Computed properties of Ti3Ta3Si4 (Amm2)

The starting structure is a guess, made by putting other elements into another crystal's structure, and relaxing or resizing it with learned potentials.

Method
The geometry is from r2SCAN (our DFT code, 500 eV cutoff) under symmetry constraints. Values from PBEsol (our DFT code) follow a separate relaxation.

Computing times, on virtual CPUs of a shared AMD EPYC server
Method | k-points | One run
r2SCAN (our DFT code) | 10×5×5 | 87 s on 1 CPU
PBEsol (our DFT code) | 10×5×5 | 68 s on 1 CPU
SCAN (VASP) | 10×5×5 | not given
HSE06 (our DFT code) | 10×5×5 | 2 min on 6 CPUs
HISS (our DFT code) | 10×5×5 | 2.1 min on 6 CPUs
One run is the wall time to compute the 10-atom cell from scratch, at fixed geometry with those k-points, plus any analysis of its bands, orbitals and charges, which differs between methods.

The resistivity is only the part that phonons cause in a perfect, ordered crystal, by the Boltzmann equation with harmonic phonons and no thermal expansion. In tests, half of 74 compounds measured 1.1 to 2 times r2SCAN's value, or 1.2 to 2.1 times PBEsol's, in part from their defects. A quarter measured more, carbides often several times as much, and a few about a third less than was computed. Spin-orbit coupling is left out, and can matter with Ta: in tests with Ta, W, Re, Ir and Pt, leaving it out put the resistivity 4 to 36% low. The mean over directions is the inverse of the mean conductivity, and is near a polycrystal's value.

Structure
The crystal is orthorhombic (Amm2). Its primitive cell in POSCAR format:
Ti3Ta3Si4
1.0
3.4392 0 0
0 4.7065 4.7292
0 -4.7065 4.7292
Si Ti Ta
4 3 3
Direct
0.5 0.8005 0.8005
0.5 0.5507 0.5507
0.5 0.043 0.2981
0.5 0.2981 0.043
0 0.0016 0.0016
0 0.5008 0.8449
0 0.8449 0.5008
0 0.3461 0.3461
0.5 0.1732 0.6722
0.5 0.6722 0.1732

Properties
Property | Method and value
Formation energy (eV/atom) | r2SCAN gives −0.774, PBEsol gives −0.794
Volume per atom (Å³) | r2SCAN gives 15.31, PBEsol gives 15.07
Resistivity from phonons at 300 K (mean over directions), in μΩ cm | r2SCAN gives 23.7, PBEsol gives 25.2
Bulk modulus (GPa) | PBEsol gives 189

It has no band gap in r2SCAN, and the states at the Fermi level are mainly Ti d and Ta d. It has none in HSE06 or HISS either.

Stability
At 0 K, r2SCAN finds no imaginary vibration in a supercell of 160 atoms.